Relaxed structures from a DFT study of these cases:
- the reaction N-[C4H8O]* + Hf(NMe2)4 → N-Hf(NMe2)3* + [C4H8O]NMe2* (Hf(NMe2)4 = tetrakis(dimethylamido)hafnium) at a full inhibitor layer of butanal (bound by butanal → C4H8O*; 0.9 per nm²) on amorphous Si3N4 with 4.3 NH2 and 4.3 NH per nm²
- the reaction N-H* + Hf(NMe2)4 → N-Hf(NMe2)3* + HNMe2 (Hf(NMe2)4 = tetrakis(dimethylamido)hafnium) at a full inhibitor layer of butanal (bound by butanal → C4H8O*; 0.9 per nm²) on amorphous Si3N4 with 4.3 NH2 and 4.3 NH per nm²
- tetrakis(dimethylamido)hafnium adsorbed on a full inhibitor layer of butanal (bound by butanal → C4H8O*; 0.9 per nm²) on amorphous Si3N4 with 4.3 NH2 and 4.3 NH per nm²

They can include metastable forms and reference structures, such as a clean host or a free molecule. Learned potentials proposed many of the starting structures, and made any amorphous part.

A slab (C12H60HfN50OSi31), relaxed in r2SCAN+rVV10 with the first 39 atoms held:
155
Lattice="10.7284 0 0 0.5929 10.8538 0 0 0 27.5" pbc="T T F"
H 2.188 4.547 6
H 5.754 2.33 6.18
H 10.494 4.261 6.169
H 3.997 7.335 6.398
H 6.981 8.052 6.417
H 3.483 2.948 6.589
H 6.258 10.457 6.727
H 5.228 4.859 6.786
Si 1.007 4.577 6.898
H 1.956 8.568 7.009
H 10.335 1.802 7.178
N 3.734 6.919 7.282
Si 5.192 1.868 7.478
N 3.711 2.662 7.536
N 8.811 6.255 7.483
H 2.967 10.382 7.474
N 5.474 0.144 7.553
H 8.732 0.884 7.605
H 11.187 8.916 7.608
N 0.959 6.191 7.706
Si 7.428 7.49 7.714
N 8.138 0.096 7.828
Si 4.791 5.75 7.882
Si 2.231 7.385 7.867
N 10.335 8.554 8.019
N 1.193 3.546 8.275
Si 10.277 6.88 8.401
N 3.258 10.443 8.433
Si 10.619 2.415 8.501
N 6.178 6.616 8.522
Si 6.697 0.455 8.707
N 6.376 2.136 8.839
Si 2.889 3.427 8.774
Si 9.291 9.658 8.783
Si 8.696 4.95 8.914
N 7.897 8.588 8.904
N 9.094 3.269 8.985
N 3.942 4.813 9.137
N 2.371 7.853 9.543
Si 2.241 0.796 9.612
N 0.533 1.123 9.595
Si 3.471 9.265 9.628
Si 7.499 3.028 9.84
N 9.803 5.974 9.793
N 7.274 4.743 9.89
N 3.078 2.256 9.988
N 4.978 8.669 9.973
Si 6.633 8.935 10.017
Si 6.396 6.188 10.209
N 7.134 10.541 10.317
N 9.733 10.469 10.335
Si 3.903 5.102 10.814
N 3.356 10.546 10.815
Si 10.57 0.229 11.016
Si 1.968 7.117 11.129
N 6.907 7.612 11.123
N 4.979 6.288 11.214
N 2.298 5.384 11.316
N 7.811 2.451 11.449
Si 10.022 5.779 11.457
Si 8.441 10.336 11.472
Si 3.682 2.475 11.593
N 4.669 3.808 11.555
Si 4.772 7.958 11.591
N 11.113 7.083 11.798
N 10.51 4.153 11.86
N 3.077 8.025 12.118
N 0.885 9.699 12.085
N 4.775 1.282 12.159
N 8.869 8.83 12.203
Si 4.394 10.745 12.228
N 10.543 1.419 12.282
Si 9.443 2.786 12.293
H 5.11 4.039 12.439
Si 1.438 4.29 12.379
Si 6.473 1.764 12.533
N 8.679 6.045 12.485
Si 7.848 7.523 12.538
N 2.264 2.785 12.563
Si 10.487 8.499 12.558
N 5.246 9.313 12.591
N 7.419 0.379 12.874
Si 2.318 9.361 13.006
Si 1.344 1.467 13.221
H 8.53 5.351 13.21
N 2.423 0.095 13.293
H 5.82 9.198 13.421
H 3.725 5.565 13.663
H 7.86 10.646 13.684
N 6.177 2.796 13.849
N 8.992 3.153 13.909
N 1.33 5.029 14.018
H 1.917 5.861 14.033
N 7.073 7.726 14.067
H 6.864 3.438 14.209
H 5.339 5.229 14.239
H 0.389 5.395 14.155
O 10.398 8.269 14.209
H 5.28 2.835 14.314
H 8.494 2.42 14.399
H 6.405 7.035 14.387
H 9.668 3.572 14.568
C 4.323 5.507 14.572
N 1.93 8.751 14.579
H 2.242 7.827 14.849
H 7.765 7.867 14.797
H 11.122 10.091 14.83
N 0.966 1.882 14.869
H 4.408 6.542 14.969
C 0.59 9.022 15.016
H 10.705 1.972 15.063
H 1.354 1.214 15.527
N 3.805 4.581 15.544
H 3.524 1.536 15.718
H 10.047 6.105 15.703
H 8.578 5.117 15.804
H 5.713 3.863 16.19
Hf 1.817 4.023 16.165
N 10.374 4.113 16.335
C 9.56 5.309 16.275
C 11.055 8.742 16.481
H 8.723 2.78 16.599
C 4.836 4.413 16.568
H 9.97 8.763 16.63
H 0.664 7.727 16.723
C 3.391 1.438 16.801
H 5.216 5.383 16.925
H 3.487 6.693 16.886
H 3.061 0.405 17.001
H 0.725 10.78 17.022
C 9.665 3.097 17.089
H 10.286 2.208 17.24
H 4.389 1.543 17.257
N 2.464 2.425 17.314
H 9.345 5.725 17.273
H 2.074 9.697 17.291
H 4.45 3.876 17.434
C 0.987 9.778 17.384
N 1.851 5.551 17.567
C 2.89 6.54 17.783
H 9.365 3.45 18.091
H 2.455 7.51 18.061
H 10.924 4.806 18.641
H 3.571 6.261 18.603
C 0.956 5.582 18.709
C 2.384 2.343 18.754
H 0.441 6.55 18.803
C 0.569 9.661 18.843
H 10.212 9.735 18.945
H 2.097 1.332 19.083
H 1.643 3.04 19.148
H 3.349 2.57 19.239
H 0.876 8.705 19.271
H 1.016 10.453 19.446
H 1.509 5.429 19.65

A slab (C4H36N46OSi31), relaxed in r2SCAN+rVV10 with the first 39 atoms held:
118
Lattice="10.7284 0 0 0.5929 10.8538 0 0 0 27.5" pbc="T T F"
H 2.188 4.547 6
H 5.754 2.33 6.18
H 10.494 4.261 6.169
H 3.997 7.335 6.398
H 6.981 8.052 6.417
H 3.483 2.948 6.589
H 6.258 10.457 6.727
H 5.228 4.859 6.786
Si 1.007 4.577 6.898
H 1.956 8.568 7.009
H 10.335 1.802 7.178
N 3.734 6.919 7.282
Si 5.192 1.868 7.478
N 3.711 2.662 7.536
N 8.811 6.255 7.483
H 2.967 10.382 7.474
N 5.474 0.144 7.553
H 8.732 0.884 7.605
H 11.187 8.916 7.608
N 0.959 6.191 7.706
Si 7.428 7.49 7.714
N 8.138 0.096 7.828
Si 4.791 5.75 7.882
Si 2.231 7.385 7.867
N 10.335 8.554 8.019
N 1.193 3.546 8.275
Si 10.277 6.88 8.401
N 3.258 10.443 8.433
Si 10.619 2.415 8.501
N 6.178 6.616 8.522
Si 6.697 0.455 8.707
N 6.376 2.136 8.839
Si 2.889 3.427 8.774
Si 9.291 9.658 8.783
Si 8.696 4.95 8.914
N 7.897 8.588 8.904
N 9.094 3.269 8.985
N 3.942 4.813 9.137
N 2.371 7.853 9.543
Si 2.24 0.798 9.615
N 0.528 1.119 9.594
Si 3.468 9.265 9.633
Si 7.501 3.028 9.835
N 9.796 5.986 9.79
N 7.274 4.74 9.887
N 3.068 2.263 10.001
N 4.98 8.669 9.96
Si 6.632 8.937 10.012
Si 6.395 6.182 10.203
N 7.132 10.542 10.319
N 9.726 10.46 10.341
Si 3.893 5.096 10.821
N 3.358 10.552 10.82
Si 10.566 0.226 11.016
Si 1.967 7.097 11.125
N 6.907 7.609 11.111
N 4.984 6.276 11.214
N 2.282 5.366 11.3
N 7.814 2.46 11.449
Si 10.029 5.777 11.449
Si 8.437 10.331 11.48
Si 3.658 2.47 11.621
N 4.639 3.808 11.586
Si 4.781 7.951 11.571
N 10.511 4.148 11.804
N 0.387 7.081 11.813
N 3.092 8.018 12.077
N 0.882 9.697 12.082
N 4.77 1.286 12.192
N 8.859 8.827 12.234
Si 4.394 10.738 12.239
N 10.533 1.411 12.283
Si 9.461 2.788 12.269
Si 1.425 4.273 12.398
Si 6.481 1.774 12.526
H 5.104 4.027 12.463
N 8.683 6.038 12.473
Si 7.842 7.508 12.527
N 2.244 2.753 12.604
Si 10.488 8.501 12.579
N 5.262 9.308 12.572
N 7.421 0.388 12.878
Si 2.324 9.33 12.974
H 8.521 5.342 13.19
N 2.422 0.049 13.316
Si 1.319 1.421 13.273
H 5.777 9.17 13.434
H 7.869 10.653 13.687
N 6.226 2.886 13.805
N 9.079 3.212 13.918
N 1.244 4.869 14.023
N 7.012 7.638 14.044
H 0.783 5.766 14.132
H 7.037 3.341 14.205
O 10.388 8.286 14.232
H 9.836 3.764 14.314
H 6.349 6.911 14.283
H 8.902 2.419 14.523
H 5.498 2.683 14.473
H 2.188 7.551 14.462
N 1.98 8.544 14.476
H 2.057 4.822 14.622
H 7.673 7.738 14.807
N 0.867 1.58 14.925
C 0.703 8.8 15.076
H 0.577 9.89 15.144
H 0.478 2.456 15.239
H 1.598 1.281 15.557
H 0.757 7.112 16.384
C 0.555 8.19 16.454
H 10.238 8.296 16.762
H 2.51 8.729 17.156
C 1.471 8.843 17.48
H 1.272 9.92 17.49
H 1.507 7.202 18.901
C 1.287 8.272 18.88
H 10.987 8.403 19.224
H 1.945 8.762 19.601

A slab (C12H60HfN50OSi31), relaxed in r2SCAN+rVV10 with the first 39 atoms held:
155
Lattice="10.7284 0 0 0.5929 10.8538 0 0 0 27.5" pbc="T T F"
H 2.188 4.547 6
H 5.754 2.33 6.18
H 10.494 4.261 6.169
H 3.997 7.335 6.398
H 6.981 8.052 6.417
H 3.483 2.948 6.589
H 6.258 10.457 6.727
H 5.228 4.859 6.786
Si 1.007 4.577 6.898
H 1.956 8.568 7.009
H 10.335 1.802 7.178
N 3.734 6.919 7.282
Si 5.192 1.868 7.478
N 3.711 2.662 7.536
N 8.811 6.255 7.483
H 2.967 10.382 7.474
N 5.474 0.144 7.553
H 8.732 0.884 7.605
H 11.187 8.916 7.608
N 0.959 6.191 7.706
Si 7.428 7.49 7.714
N 8.138 0.096 7.828
Si 4.791 5.75 7.882
Si 2.231 7.385 7.867
N 10.335 8.554 8.019
N 1.193 3.546 8.275
Si 10.277 6.88 8.401
N 3.258 10.443 8.433
Si 10.619 2.415 8.501
N 6.178 6.616 8.522
Si 6.697 0.455 8.707
N 6.376 2.136 8.839
Si 2.889 3.427 8.774
Si 9.291 9.658 8.783
Si 8.696 4.95 8.914
N 7.897 8.588 8.904
N 9.094 3.269 8.985
N 3.942 4.813 9.137
N 2.371 7.853 9.543
Si 2.238 0.794 9.614
N 0.531 1.12 9.593
Si 3.474 9.265 9.629
Si 7.503 3.023 9.843
N 9.798 5.984 9.791
N 7.277 4.742 9.893
N 3.076 2.254 9.988
N 4.981 8.668 9.975
Si 6.636 8.933 10.018
Si 6.4 6.185 10.207
N 7.135 10.537 10.319
N 9.733 10.457 10.339
Si 3.911 5.1 10.816
N 3.356 10.545 10.821
Si 10.566 0.234 11.018
Si 1.971 7.116 11.128
N 6.913 7.609 11.125
N 4.984 6.287 11.218
N 2.31 5.387 11.331
N 7.809 2.429 11.437
Si 10.028 5.764 11.448
N 4.681 3.804 11.543
Si 8.442 10.328 11.477
Si 3.696 2.472 11.587
Si 4.776 7.958 11.592
N 10.523 4.136 11.801
N 0.392 7.072 11.803
N 3.081 8.025 12.114
N 0.885 9.694 12.086
N 4.781 1.282 12.172
N 8.873 8.819 12.219
Si 4.396 10.75 12.234
N 10.554 1.413 12.287
Si 9.439 2.798 12.361
H 5.149 4.018 12.418
Si 1.429 4.275 12.35
Si 6.497 1.764 12.523
N 8.696 6.027 12.491
Si 7.859 7.5 12.535
N 2.28 2.788 12.56
Si 10.493 8.49 12.557
N 5.237 9.311 12.602
N 7.413 0.362 12.878
Si 2.323 9.364 12.992
Si 1.348 1.478 13.206
H 8.549 5.299 13.191
N 2.415 0.101 13.301
H 5.838 9.203 13.412
H 3.569 5.603 13.694
H 7.871 10.642 13.698
N 6.211 2.837 13.811
N 9.095 3.199 13.954
N 1.242 4.958 14.031
H 1.595 5.914 14.042
H 10.962 5.079 14.137
H 5.228 5.263 14.137
N 7.068 7.699 14.062
H 6.947 3.432 14.164
O 10.423 8.262 14.218
H 5.345 2.844 14.328
H 8.529 2.479 14.397
H 6.415 6.992 14.376
C 4.238 5.522 14.548
N 1.959 8.74 14.574
N 0.914 1.989 14.843
H 10.635 2.211 14.77
H 2.252 7.796 14.792
H 7.753 7.855 14.794
H 11.153 10.078 14.849
H 4.339 6.536 14.985
C 0.621 9.005 15.018
H 9.884 3.769 15.302
H 3.424 1.453 15.432
H 1.046 1.238 15.514
N 3.806 4.546 15.52
H 9.958 6.088 15.748
H 5.788 3.965 16.047
Hf 1.893 3.909 16.095
H 8.463 5.275 16.239
N 10.196 4.057 16.29
C 9.537 5.364 16.448
C 3.41 1.306 16.515
C 4.881 4.394 16.498
C 11.091 8.707 16.481
H 10.011 8.797 16.647
H 3.055 0.28 16.696
H 0.632 7.665 16.691
H 8.481 2.915 16.814
H 4.455 1.354 16.863
H 5.179 5.367 16.918
H 3.336 6.618 16.896
H 10.04 2.099 17.081
C 9.521 3.058 17.137
H 0.976 10.685 17.065
N 2.597 2.306 17.185
H 4.576 3.754 17.325
H 2.179 9.451 17.358
C 1.106 9.653 17.416
H 9.668 5.751 17.458
N 1.84 5.312 17.62
C 2.809 6.376 17.818
H 9.504 3.375 18.181
H 2.315 7.291 18.169
C 2.703 2.149 18.616
H 3.557 6.113 18.583
H 0.344 4.378 18.779
C 1.042 5.213 18.823
H 2.399 1.138 18.931
C 0.621 9.558 18.856
H 10.291 9.823 18.928
H 3.74 2.287 18.971
H 0.464 6.131 19.015
H 2.074 2.865 19.144
H 0.733 8.545 19.247
H 1.178 10.23 19.511
H 1.679 5.058 19.708

A slab (C10H53HfN49OSi31), relaxed in r2SCAN+rVV10 with the first 39 atoms held:
145
Lattice="10.7284 0 0 0.5929 10.8538 0 0 0 27.5" pbc="T T F"
H 2.188 4.547 6
H 5.754 2.33 6.18
H 10.494 4.261 6.169
H 3.997 7.335 6.398
H 6.981 8.052 6.417
H 3.483 2.948 6.589
H 6.258 10.457 6.727
H 5.228 4.859 6.786
Si 1.007 4.577 6.898
H 1.956 8.568 7.009
H 10.335 1.802 7.178
N 3.734 6.919 7.282
Si 5.192 1.868 7.478
N 3.711 2.662 7.536
N 8.811 6.255 7.483
H 2.967 10.382 7.474
N 5.474 0.144 7.553
H 8.732 0.884 7.605
H 11.187 8.916 7.608
N 0.959 6.191 7.706
Si 7.428 7.49 7.714
N 8.138 0.096 7.828
Si 4.791 5.75 7.882
Si 2.231 7.385 7.867
N 10.335 8.554 8.019
N 1.193 3.546 8.275
Si 10.277 6.88 8.401
N 3.258 10.443 8.433
Si 10.619 2.415 8.501
N 6.178 6.616 8.522
Si 6.697 0.455 8.707
N 6.376 2.136 8.839
Si 2.889 3.427 8.774
Si 9.291 9.658 8.783
Si 8.696 4.95 8.914
N 7.897 8.588 8.904
N 9.094 3.269 8.985
N 3.942 4.813 9.137
N 2.371 7.853 9.543
Si 2.242 0.795 9.613
N 0.534 1.124 9.591
Si 3.473 9.265 9.63
Si 7.497 3.029 9.839
N 9.801 5.979 9.796
N 7.275 4.744 9.89
N 3.079 2.256 9.988
N 4.98 8.665 9.966
Si 6.632 8.938 10.014
Si 6.396 6.188 10.208
N 7.131 10.543 10.317
N 9.729 10.477 10.329
Si 3.906 5.098 10.815
N 3.362 10.548 10.816
Si 10.57 0.23 11.011
Si 1.969 7.112 11.128
N 6.901 7.617 11.127
N 4.982 6.283 11.216
N 2.302 5.38 11.321
N 7.806 2.456 11.452
N 4.678 3.801 11.547
Si 10.023 5.774 11.462
Si 8.442 10.336 11.469
Si 3.685 2.471 11.593
Si 4.779 7.958 11.586
N 10.508 4.141 11.845
N 0.391 7.072 11.819
N 3.086 8.021 12.098
N 0.888 9.69 12.058
N 4.769 1.283 12.188
N 8.877 8.825 12.191
Si 4.379 10.747 12.246
N 10.538 1.408 12.279
Si 9.436 2.77 12.285
H 5.13 4.03 12.425
Si 1.433 4.278 12.368
Si 6.472 1.764 12.538
N 8.673 6.037 12.483
Si 7.855 7.522 12.533
N 2.276 2.784 12.563
Si 10.494 8.504 12.56
N 5.234 9.313 12.598
N 7.41 0.373 12.872
Si 2.321 9.357 12.974
H 8.569 5.36 13.234
N 2.394 0.087 13.296
Si 1.326 1.49 13.266
H 5.848 9.212 13.399
H 3.739 5.497 13.681
H 7.872 10.646 13.689
N 6.221 2.827 13.841
N 9.027 3.159 13.931
N 1.353 4.938 14.039
H 6.914 3.495 14.139
H 1.823 5.836 14.096
N 7.097 7.756 14.068
H 5.408 5.354 14.181
O 10.384 8.331 14.22
H 5.345 2.904 14.342
H 0.388 5.146 14.291
H 8.462 2.439 14.372
H 9.915 3.121 14.442
H 6.431 7.079 14.415
N 1.956 8.671 14.52
C 4.381 5.508 14.559
H 2.242 7.718 14.696
N 0.975 2.081 14.816
H 7.8 7.923 14.782
H 4.352 6.533 14.979
C 0.653 8.96 15.034
H 11.232 10.051 14.955
H 3.923 1.261 15.313
H 0.63 1.375 15.461
N 4.025 4.508 15.534
Hf 2.21 3.468 15.85
H 6.038 4.345 16.204
C 3.936 1.117 16.4
C 11.179 8.555 16.478
H 3.634 0.071 16.57
C 5.024 4.539 16.593
H 0.59 7.47 16.559
H 4.98 1.227 16.74
H 10.135 8.76 16.737
H 10.015 3.573 16.77
N 3.047 2.049 17.062
H 5.065 5.529 17.08
H 1.422 10.361 17.128
N 1.141 4.431 17.268
H 2.403 8.932 17.302
H 4.808 3.792 17.356
H 9.907 5.205 17.447
C 1.383 9.306 17.425
C 10.453 4.25 17.507
H 2.817 5.42 18.057
C 1.752 5.288 18.26
H 1.288 6.283 18.277
C 2.989 1.81 18.48
H 10.262 3.831 18.506
H 2.674 0.778 18.704
C 0.954 9.212 18.883
H 3.97 1.95 18.967
H 2.278 2.489 18.954
H 10.675 9.61 19.02
H 0.946 8.178 19.234
H 1.651 4.869 19.274
H 1.627 9.775 19.532

A slab (C4H36N46OSi31), relaxed in r2SCAN+rVV10 with the first 39 atoms held:
118
Lattice="10.7284 0 0 0.5929 10.8538 0 0 0 27.5" pbc="T T F"
H 2.188 4.547 6
H 5.754 2.33 6.18
H 10.494 4.261 6.169
H 3.997 7.335 6.398
H 6.981 8.052 6.417
H 3.483 2.948 6.589
H 6.258 10.457 6.727
H 5.228 4.859 6.786
Si 1.007 4.577 6.898
H 1.956 8.568 7.009
H 10.335 1.802 7.178
N 3.734 6.919 7.282
Si 5.192 1.868 7.478
N 3.711 2.662 7.536
N 8.811 6.255 7.483
H 2.967 10.382 7.474
N 5.474 0.144 7.553
H 8.732 0.884 7.605
H 11.187 8.916 7.608
N 0.959 6.191 7.706
Si 7.428 7.49 7.714
N 8.138 0.096 7.828
Si 4.791 5.75 7.882
Si 2.231 7.385 7.867
N 10.335 8.554 8.019
N 1.193 3.546 8.275
Si 10.277 6.88 8.401
N 3.258 10.443 8.433
Si 10.619 2.415 8.501
N 6.178 6.616 8.522
Si 6.697 0.455 8.707
N 6.376 2.136 8.839
Si 2.889 3.427 8.774
Si 9.291 9.658 8.783
Si 8.696 4.95 8.914
N 7.897 8.588 8.904
N 9.094 3.269 8.985
N 3.942 4.813 9.137
N 2.371 7.853 9.543
Si 2.235 0.8 9.609
N 0.524 1.124 9.594
Si 3.459 9.267 9.639
Si 7.497 3.03 9.841
N 9.795 5.991 9.792
N 7.276 4.748 9.896
N 3.067 2.262 9.998
N 4.974 8.68 9.951
Si 6.62 8.945 9.988
Si 6.381 6.187 10.205
N 7.134 10.542 10.318
N 9.734 10.457 10.33
Si 3.894 5.086 10.821
N 3.327 10.556 10.822
Si 10.569 0.221 11.015
Si 1.995 7.103 11.136
N 6.844 7.646 11.142
N 4.969 6.275 11.194
N 2.29 5.365 11.31
N 7.802 2.455 11.455
Si 10.041 5.781 11.452
Si 8.448 10.293 11.46
Si 3.654 2.462 11.619
N 4.643 3.796 11.592
Si 4.831 7.954 11.583
N 10.51 4.144 11.794
N 0.411 7.072 11.822
N 3.124 8.043 12.084
N 0.874 9.689 12.082
N 4.754 1.263 12.183
N 8.864 8.78 12.176
Si 4.349 10.732 12.248
N 10.516 1.404 12.287
Si 9.455 2.79 12.265
Si 1.423 4.269 12.397
Si 6.466 1.743 12.522
H 5.091 4.034 12.472
N 8.707 6.048 12.492
Si 7.821 7.486 12.544
N 2.237 2.744 12.599
Si 10.485 8.486 12.572
N 5.235 9.31 12.652
N 7.345 0.304 12.845
H 6.193 9.585 12.843
Si 2.304 9.319 12.989
H 8.423 5.28 13.089
N 2.392 0.042 13.328
Si 1.303 1.421 13.278
N 6.232 2.805 13.833
H 8.104 10.753 13.754
N 9.067 3.233 13.905
N 1.237 4.858 14.024
N 6.926 7.409 13.995
H 0.766 5.75 14.131
H 6.999 3.348 14.204
H 6.166 8.033 14.216
O 10.357 8.302 14.222
H 9.817 3.795 14.3
H 8.875 2.461 14.532
H 5.466 2.659 14.469
H 2.169 7.54 14.484
N 1.95 8.531 14.482
H 2.056 4.828 14.617
H 7.444 7.144 14.82
N 0.848 1.597 14.927
C 0.671 8.798 15.075
H 0.559 9.89 15.145
H 0.491 2.491 15.229
H 1.571 1.285 15.561
H 0.686 7.108 16.382
C 0.506 8.189 16.451
H 10.189 8.316 16.752
H 2.469 8.666 17.176
C 1.43 8.823 17.482
H 1.271 9.908 17.474
H 1.37 7.202 18.926
C 1.204 8.282 18.887
H 10.908 8.468 19.218
H 1.877 8.749 19.608

A slab (C12H60HfN50OSi31), relaxed in r2SCAN+rVV10 with the first 39 atoms held:
155
Lattice="10.7284 0 0 0.5929 10.8538 0 0 0 27.5" pbc="T T F"
H 2.188 4.547 6
H 5.754 2.33 6.18
H 10.494 4.261 6.169
H 3.997 7.335 6.398
H 6.981 8.052 6.417
H 3.483 2.948 6.589
H 6.258 10.457 6.727
H 5.228 4.859 6.786
Si 1.007 4.577 6.898
H 1.956 8.568 7.009
H 10.335 1.802 7.178
N 3.734 6.919 7.282
Si 5.192 1.868 7.478
N 3.711 2.662 7.536
N 8.811 6.255 7.483
H 2.967 10.382 7.474
N 5.474 0.144 7.553
H 8.732 0.884 7.605
H 11.187 8.916 7.608
N 0.959 6.191 7.706
Si 7.428 7.49 7.714
N 8.138 0.096 7.828
Si 4.791 5.75 7.882
Si 2.231 7.385 7.867
N 10.335 8.554 8.019
N 1.193 3.546 8.275
Si 10.277 6.88 8.401
N 3.258 10.443 8.433
Si 10.619 2.415 8.501
N 6.178 6.616 8.522
Si 6.697 0.455 8.707
N 6.376 2.136 8.839
Si 2.889 3.427 8.774
Si 9.291 9.658 8.783
Si 8.696 4.95 8.914
N 7.897 8.588 8.904
N 9.094 3.269 8.985
N 3.942 4.813 9.137
N 2.371 7.853 9.543
Si 2.221 0.804 9.605
N 0.513 1.126 9.61
Si 3.446 9.271 9.652
Si 7.499 3.032 9.835
N 9.799 5.998 9.797
N 7.277 4.749 9.894
N 4.973 8.695 9.948
N 3.061 2.265 9.998
Si 6.62 8.948 9.983
Si 6.388 6.19 10.204
N 7.15 10.539 10.311
N 9.761 10.413 10.352
Si 3.888 5.095 10.82
N 3.297 10.568 10.829
Si 10.585 0.195 11.059
Si 1.978 7.112 11.133
N 6.863 7.65 11.131
N 4.976 6.278 11.194
N 2.283 5.371 11.316
N 7.801 2.458 11.448
Si 10.035 5.783 11.457
Si 8.454 10.278 11.464
Si 3.642 2.461 11.617
N 4.628 3.801 11.598
Si 4.815 7.959 11.571
N 10.503 4.138 11.775
N 0.403 7.072 11.872
N 3.112 8.068 12.018
N 4.744 1.261 12.168
N 0.869 9.68 12.223
Si 4.339 10.729 12.247
N 10.511 1.402 12.31
Si 9.446 2.793 12.259
N 8.864 8.794 12.251
Si 1.409 4.257 12.388
Si 6.452 1.746 12.499
H 5.067 4.047 12.478
N 8.694 6.041 12.486
Si 7.813 7.483 12.546
N 2.228 2.734 12.605
N 5.221 9.302 12.646
Si 10.479 8.471 12.664
N 7.327 0.313 12.816
H 6.172 9.551 12.893
H 8.424 5.263 13.078
Si 2.35 9.28 13.081
Si 1.305 1.404 13.296
N 2.41 0.033 13.358
H 8.012 10.748 13.723
N 6.224 2.777 13.837
N 9.048 3.291 13.882
N 1.193 4.827 14.02
N 6.954 7.429 14.006
H 0.74 5.73 14.122
H 3.806 6.159 14.1
H 6.927 3.421 14.164
H 1.996 7.456 14.231
H 9.836 3.79 14.29
H 6.06 7.814 14.276
O 10.364 8.135 14.308
H 5.394 2.72 14.404
H 8.735 2.575 14.524
N 2.29 8.391 14.521
H 2.014 4.785 14.61
H 5.386 5.57 14.6
H 7.383 6.926 14.767
H 8.937 0.671 14.927
H 8.33 9.249 14.935
N 0.866 1.561 14.951
C 4.4 5.881 14.975
H 11.09 9.849 15.201
H 0.46 2.423 15.282
H 3.949 4.979 15.441
C 10.396 9.025 15.405
H 4.905 9.798 15.412
H 7.31 0.599 15.597
H 1.595 1.248 15.58
C 8.999 9.613 15.717
C 8.348 0.293 15.769
N 4.505 6.992 15.897
H 4.018 0.574 16.019
H 10.267 6.382 16.004
C 4.788 10.385 16.327
Hf 2.854 8.136 16.477
H 6.414 6.428 16.618
N 10.996 8.278 16.558
H 8.584 9.199 16.641
H 1.815 5.164 16.821
C 10.235 7.058 16.856
H 5.74 10.357 16.881
C 8.82 0.991 17.039
H 8.576 2.056 16.988
C 5.4 6.657 16.986
H 9.187 7.281 17.091
N 3.69 9.873 17.137
H 9.898 0.918 17.172
H 0.843 10.048 17.524
H 5.068 5.779 17.565
H 10.691 6.578 17.718
H 5.493 7.495 17.685
C 2.146 5.374 17.844
C 11.032 9.126 17.752
H 8.331 0.59 17.93
N 2.453 6.77 18.015
H 2.663 0.864 18.077
H 3.012 4.722 18.05
H 10.037 9.394 18.122
C 3.5 10.671 18.324
H 1.334 5.032 18.513
H 0.824 8.58 18.54
H 2.688 10.283 18.943
H 4.406 10.696 18.948
C 2.843 7.053 19.375
H 3.18 8.089 19.484
H 3.671 6.41 19.717
H 2.013 6.904 20.091
